Relaxed surfaces of ScSb (Fm-3m)

Miller indices refer to the conventional cell with roughly a = 5.8 Å. A slab's termination, or an adsorbate's site, needn't be the most stable one. Unless it was free, the lattice is the bulk crystal's, which may come from another functional.

A (100) slab (5 Sb and 5 Sc atoms), relaxed in PBEsol:
10
Lattice="4.1036 0 0 0 4.1036 0 0 0 26.5067" pbc="T T F"
Sb 2.052 2.052 7.318
Sc 0 0 7.566
Sc 2.052 2.052 10.32
Sb 0 0 10.379
Sc 0 0 13.253
Sb 2.052 2.052 13.253
Sb 0 0 16.128
Sc 2.052 2.052 16.187
Sc 0 0 18.941
Sb 2.052 2.052 19.189

A (310) slab (30 Sb and 30 Sc atoms), relaxed in PBEsol:
60
Lattice="5.8033 0 0 0 18.3518 0 0 0 28.6638" pbc="T T F"
Sb 2.902 0.096 7.303
Sc 0 0.273 7.677
Sb 0 11.959 8.174
Sb 0 2.938 8.3
Sc 2.902 2.733 8.52
Sc 2.902 12.15 8.521
Sb 2.902 5.521 9.212
Sb 2.902 14.8 9.17
Sc 0 14.568 9.386
Sc 0 5.514 9.486
Sb 0 8.282 10.034
Sc 2.902 17.505 10.086
Sb 0 17.393 10.206
Sc 2.902 8.116 10.353
Sc 0 11.003 10.969
Sc 0 1.843 11.119
Sb 2.902 10.961 11.055
Sb 2.902 1.845 11.191
Sc 2.902 13.766 11.995
Sb 0 4.562 12.132
Sc 2.902 4.589 12.07
Sb 0 13.748 12.062
Sc 0 7.38 12.868
Sb 2.902 16.526 12.895
Sc 0 16.494 12.998
Sb 2.902 7.32 13.05
Sb 0 10.115 13.807
Sc 2.902 10.119 13.817
Sb 0 0.907 13.892
Sc 2.902 0.908 13.888
Sc 0 3.645 14.847
Sc 0 12.856 14.776
Sb 2.902 12.856 14.772
Sb 2.902 3.649 14.857
Sb 0 6.443 15.613
Sc 2.902 15.621 15.666
Sc 2.902 6.383 15.796
Sb 0 15.589 15.769
Sb 2.902 9.202 16.532
Sb 2.902 0.016 16.602
Sc 0 9.175 16.594
Sc 0 18.349 16.669
Sb 0 11.918 17.473
Sc 2.902 11.921 17.545
Sb 0 2.803 17.609
Sc 2.902 2.761 17.695
Sc 0 5.648 18.311
Sb 2.902 14.722 18.458
Sb 2.902 5.481 18.63
Sc 0 14.61 18.577
Sc 2.902 8.25 19.177
Sc 2.902 17.548 19.278
Sb 0 8.243 19.452
Sb 0 17.315 19.493
Sc 0 1.614 20.143
Sc 0 11.031 20.144
Sb 2.902 10.826 20.364
Sb 2.902 1.805 20.49
Sc 2.902 13.491 20.987
Sb 0 13.668 21.36

A (310) slab (15 Sb and 15 Sc atoms), relaxed in PBEsol:
30
Lattice="5.8033 0 0 0 9.1759 0 0 0 27.7462" pbc="T T F"
Sb 2.902 0.07 7.285
Sc 0 0.248 7.615
Sb 0 2.903 8.272
Sc 2.902 2.712 8.507
Sb 2.902 5.498 9.18
Sc 0 5.453 9.45
Sc 2.902 8.248 10.064
Sb 0 8.255 10.163
Sc 0 1.849 11.105
Sb 2.902 1.809 11.164
Sc 2.902 4.585 12.035
Sb 0 4.573 12.108
Sb 2.902 7.349 12.912
Sc 0 7.36 12.92
Sb 0 0.918 13.873
Sc 2.902 0.918 13.873
Sc 0 3.651 14.826
Sb 2.902 3.662 14.834
Sb 0 6.438 15.638
Sc 2.902 6.426 15.711
Sb 2.902 0.026 16.582
Sc 0 9.162 16.641
Sb 0 2.756 17.583
Sc 2.902 2.763 17.682
Sc 0 5.558 18.296
Sb 2.902 5.513 18.566
Sc 2.902 8.299 19.239
Sb 0 8.108 19.474
Sc 0 1.587 20.131
Sb 2.902 1.765 20.462

A (110) slab (16 Sb and 16 Sc atoms), relaxed in PBEsol:
32
Lattice="5.8033 0 0 0 8.2072 0 0 0 31.3143" pbc="T T F"
Sb 2.902 0 7.349
Sc 0 0 7.766
Sb 0 2.168 9.455
Sb 0 6.039 9.455
Sc 2.902 1.855 9.557
Sc 2.902 6.352 9.557
Sb 2.902 4.104 11.439
Sc 0 0 11.521
Sc 0 4.104 11.557
Sb 2.902 0 11.677
Sb 0 2.026 13.602
Sc 2.902 2.131 13.611
Sc 2.902 6.076 13.611
Sb 0 6.181 13.602
Sb 2.902 0 15.609
Sc 0 4.104 15.625
Sc 0 0 15.689
Sb 2.902 4.104 15.706
Sc 2.902 1.972 17.703
Sb 0 2.078 17.712
Sb 0 6.129 17.712
Sc 2.902 6.235 17.703
Sb 2.902 4.104 19.638
Sc 0 0 19.758
Sc 0 4.104 19.793
Sb 2.902 0 19.875
Sc 2.902 2.249 21.757
Sc 2.902 5.958 21.757
Sb 0 1.935 21.86
Sb 0 6.272 21.86
Sc 0 4.104 23.549
Sb 2.902 4.104 23.966
